Relaxed structures from a DFT study of P on O's site in Ta2O5 (C2/c)

They can include metastable forms and reference structures, such as a clean host or a free molecule. Learned potentials proposed many of the starting structures, and made any amorphous part.

A periodic cell (O49PTa20, charge +2, net moment 1 μB), relaxed in DD-RSH-CAM:
70
Lattice="6.4114 -7.3006 0.0282 -7.7548 -2.4335 5.341 -5.068 -7.3006 -5.3974" pbc="T T T"
Ta -0.737 -13.409 -4.141
O -5.396 -6.767 -4.062
Ta -3.566 -10.924 -3.995
Ta -3.634 -6.043 -3.961
O -1.775 -14.887 -3.358
O -1.756 -10.06 -3.391
O -4.274 -9.461 -2.943
O -0.765 -12.418 -2.607
O 2.095 -11.985 -2.64
O -7.12 -9.879 -2.617
O -0.792 -7.505 -2.628
O -3.282 -11.832 -2.064
O 3.106 -9.366 -2.03
O -3.269 -7.002 -2.045
O -6.121 -12.707 -1.452
Ta -1.403 -10.977 -1.464
Ta -1.476 -6.062 -1.464
Ta -4.248 -8.556 -1.361
Ta -7.83 -8.433 -1.448
Ta -4.321 -13.349 -1.348
O -6.015 -7.827 -1.293
O 0.305 -5.423 -1.322
Ta 2.213 -10.863 -1.204
O 0.378 -10.382 -1.224
Ta 2.059 -6.123 -1.071
O -8.864 -11.809 -0.759
O -2.531 -14.243 -0.737
O -2.414 -9.427 -0.738
O 3.964 -6.969 -0.664
O -2.483 -4.519 -0.657
O -4.948 -10.05 -0.214
O 1.515 -2.694 -0.191
O -4.988 -14.792 -0.116
O 1.417 -7.639 -0.128
O -7.876 -14.333 0.043
O -1.385 -2.114 0.042
O -1.483 -11.929 0.102
O -7.866 -9.468 0.055
O -1.48 -7.06 0.073
O -4.026 -12.492 0.625
O -10.375 -10.03 0.57
O -3.926 -7.851 0.557
O 2.46 -5.231 0.684
O -3.842 -2.647 0.662
Ta -8.524 -10.933 1.189
Ta -2.044 -8.552 1.169
O -7.072 -6.983 1.172
Ta -8.702 -6.013 1.185
P -4.686 -5.048 1.208
Ta -1.962 -3.485 1.217
O -6.751 -11.584 1.337
O -0.27 -4.312 1.311
Ta -4.976 -10.942 1.366
O -0.297 -9.216 1.369
Ta 1.472 -8.536 1.497
Ta -5.386 -7.412 1.691
O -3.203 -4.974 1.899
O -3.1 -10.084 1.958
O -9.631 -7.595 1.996
O -5.537 -4.329 2.358
O -5.508 -9.352 2.468
O 0.752 -7.028 2.527
O -2.267 -7.498 2.672
O -8.55 -5.106 2.757
O -4.71 -6.942 3.446
O -4.573 -2.043 3.358
Ta -2.737 -10.858 3.849
Ta -2.812 -6.08 3.909
O -0.966 -10.239 3.987
Ta -5.597 -3.59 4.115

A periodic cell (O49PTa20, charge +1), relaxed in DD-RSH-CAM:
70
Lattice="6.4114 -7.3006 0.0282 -7.7548 -2.4335 5.341 -5.068 -7.3006 -5.3974" pbc="T T T"
Ta -0.784 -13.4 -4.148
O -5.397 -6.753 -4.065
Ta -3.702 -11.007 -3.953
Ta -3.643 -6.096 -3.964
O -1.784 -14.941 -3.363
O -1.749 -10.044 -3.379
O 2.188 -11.824 -2.898
O -4.238 -9.508 -2.798
O -0.797 -12.392 -2.637
O -7.26 -10.034 -2.64
O -0.813 -7.526 -2.571
O -3.239 -11.817 -2.025
O 3.167 -9.304 -2.048
O -3.305 -6.947 -2.045
Ta -1.445 -10.817 -1.609
O 0.319 -10.131 -1.488
Ta -7.876 -8.528 -1.511
O -6.089 -7.931 -1.459
Ta 2.115 -10.821 -1.376
Ta -1.463 -6.084 -1.43
Ta -4.25 -13.369 -1.261
O -6.034 -12.708 -1.331
Ta -4.299 -8.497 -1.285
O 0.303 -5.424 -1.275
Ta 2.077 -6.124 -1.181
O -2.399 -14.241 -0.676
O -8.828 -11.819 -0.671
O -2.428 -9.44 -0.662
O -2.66 -4.601 -0.691
O 3.953 -6.983 -0.634
P -5.723 -5.201 -0.285
O -4.928 -9.959 -0.153
O -4.878 -14.836 -0.129
O 1.456 -7.6 -0.1
O -0.918 -12.04 -0.043
O 1.466 -2.685 -0.047
O -1.494 -2.254 0.046
O -7.845 -14.345 0.096
O -7.863 -9.444 0.08
O -1.473 -7.047 0.109
O -3.795 -12.405 0.61
O -3.922 -7.656 0.646
O -3.978 -2.757 0.623
O -10.34 -10.048 0.654
O 2.434 -5.224 0.716
Ta -8.482 -10.903 1.195
Ta -8.536 -6.156 1.247
Ta -2.218 -3.697 1.218
O -6.696 -11.562 1.313
Ta -2.088 -8.511 1.274
O -0.4 -4.333 1.318
Ta -4.92 -10.891 1.408
O -0.324 -9.204 1.366
Ta 1.445 -8.549 1.474
O -6.798 -6.859 1.532
Ta -4.969 -6.316 1.634
O -3.101 -10.023 2.001
O -9.515 -7.604 2
O -3.179 -5.243 2.011
O -5.588 -9.415 2.536
O 0.821 -7.029 2.588
O -8.532 -5.053 2.697
O -5.616 -4.707 2.683
O -2.134 -7.524 2.801
O -4.628 -2.108 3.337
O -4.626 -7.001 3.518
Ta -2.759 -10.928 3.938
Ta -2.747 -6.051 3.976
O -0.991 -10.265 4.062
Ta -5.634 -3.662 4.134

A periodic cell (O49PTa20, charge -1), relaxed in DD-RSH-CAM:
70
Lattice="6.4114 -7.3006 0.0282 -7.7548 -2.4335 5.341 -5.068 -7.3006 -5.3974" pbc="T T T"
Ta -0.8 -13.373 -4.112
O -5.392 -6.674 -3.993
Ta -3.599 -6.041 -3.969
Ta -3.653 -10.886 -3.865
O -1.789 -14.947 -3.384
O -1.773 -10.035 -3.348
O 2.273 -11.74 -2.96
O -4.228 -9.422 -2.732
O -0.861 -12.382 -2.596
O -7.319 -10.062 -2.649
O -0.722 -7.535 -2.581
O -3.179 -6.961 -2.106
O -3.287 -11.806 -2.007
O 3.178 -9.328 -2.029
Ta -7.933 -8.558 -1.49
O -6.159 -8.039 -1.488
Ta -1.421 -6.062 -1.452
O -6.054 -12.721 -1.364
Ta -1.458 -10.888 -1.415
O 0.33 -10.221 -1.378
Ta -4.272 -13.368 -1.264
Ta 2.12 -10.872 -1.332
O 0.353 -5.413 -1.29
Ta -4.309 -8.332 -1.186
Ta 2.13 -6.073 -1.198
O -2.434 -14.258 -0.68
O -8.848 -11.844 -0.706
O -2.433 -9.366 -0.674
P -5.248 -5.676 -0.679
O -2.443 -4.517 -0.735
O 3.972 -6.963 -0.622
O -4.908 -14.888 -0.194
O -4.915 -9.929 -0.129
O 1.473 -7.574 -0.101
O 1.466 -2.677 -0.065
O -7.849 -14.331 0.106
O -1.482 -11.894 0.114
O -7.894 -9.48 0.079
O -1.493 -7.027 0.101
O -1.494 -2.181 0.108
O -3.967 -12.478 0.637
O -10.345 -10.058 0.617
O -3.997 -2.805 0.593
O 2.446 -5.177 0.726
O -3.922 -7.78 0.796
Ta -8.515 -10.948 1.228
Ta -8.493 -6.101 1.231
Ta -2.153 -3.7 1.207
O -6.721 -11.577 1.302
O -0.309 -9.203 1.338
Ta -2.096 -8.525 1.269
Ta -4.933 -10.915 1.388
Ta 1.452 -8.535 1.442
O -0.348 -4.283 1.371
O -6.806 -6.826 1.49
Ta -4.96 -6.156 1.478
O -3.083 -10.064 2.008
O -9.5 -7.639 1.957
O -3.135 -5.247 1.98
O -5.58 -9.457 2.58
O 0.825 -7.039 2.577
O -5.595 -4.645 2.579
O -2.089 -7.551 2.813
O -8.548 -5.107 2.771
O -4.661 -2.12 3.325
O -4.576 -7.008 3.452
Ta -2.785 -10.942 3.934
O -0.994 -10.286 4.042
Ta -2.774 -6.083 3.954
Ta -5.643 -3.668 4.128

A periodic cell (O49PTa20, net moment 1 μB), relaxed in DD-RSH-CAM:
70
Lattice="6.4114 -7.3006 0.0282 -7.7548 -2.4335 5.341 -5.068 -7.3006 -5.3974" pbc="T T T"
Ta -0.773 -13.398 -4.151
O -5.392 -6.753 -4.047
Ta -3.632 -6.084 -3.95
Ta -3.682 -10.996 -3.94
O -1.781 -14.934 -3.359
O -1.761 -10.046 -3.383
O 2.185 -11.829 -2.869
O -4.236 -9.503 -2.782
O -0.795 -12.385 -2.645
O -7.238 -10.011 -2.635
O -0.803 -7.526 -2.575
O -3.247 -11.823 -2.024
O 3.152 -9.308 -2.044
O -3.298 -6.953 -2.031
Ta -1.422 -10.816 -1.593
O 0.316 -10.103 -1.488
Ta -7.88 -8.523 -1.508
O -6.095 -7.917 -1.44
Ta -1.457 -6.076 -1.432
Ta -4.265 -13.355 -1.254
O -6.045 -12.72 -1.339
Ta 2.114 -10.845 -1.332
Ta -4.306 -8.488 -1.26
O 0.314 -5.422 -1.278
Ta 2.099 -6.101 -1.202
O -2.418 -14.253 -0.677
O -8.83 -11.824 -0.666
O -2.425 -9.448 -0.669
O -2.606 -4.578 -0.69
O 3.961 -6.983 -0.637
P -5.721 -5.179 -0.26
O -4.936 -9.97 -0.152
O -4.891 -14.841 -0.123
O -0.98 -12.051 -0.052
O 1.47 -7.577 -0.092
O 1.464 -2.677 -0.043
O -7.827 -14.345 0.106
O -7.871 -9.452 0.077
O -1.471 -7.049 0.104
O -1.479 -2.238 0.05
O -3.845 -12.417 0.608
O -3.962 -2.749 0.632
O -10.344 -10.049 0.657
O -3.912 -7.708 0.652
O 2.443 -5.213 0.718
Ta -8.487 -10.912 1.199
Ta -8.514 -6.172 1.235
Ta -2.196 -3.691 1.23
O -6.706 -11.572 1.304
O -0.32 -9.204 1.349
Ta -2.102 -8.512 1.268
O -0.381 -4.325 1.329
Ta -4.926 -10.915 1.409
Ta 1.44 -8.532 1.469
O -6.839 -6.881 1.505
Ta -4.963 -6.265 1.58
O -3.102 -10.035 1.994
O -9.537 -7.624 2.002
O -3.126 -5.214 2.03
O -5.592 -9.429 2.54
O 0.817 -7.035 2.596
O -8.536 -5.058 2.695
O -5.599 -4.708 2.695
O -2.117 -7.535 2.799
O -4.625 -2.108 3.338
O -4.578 -7.016 3.535
Ta -2.765 -10.944 3.924
Ta -2.774 -6.067 3.964
O -0.994 -10.266 4.051
Ta -5.639 -3.653 4.141
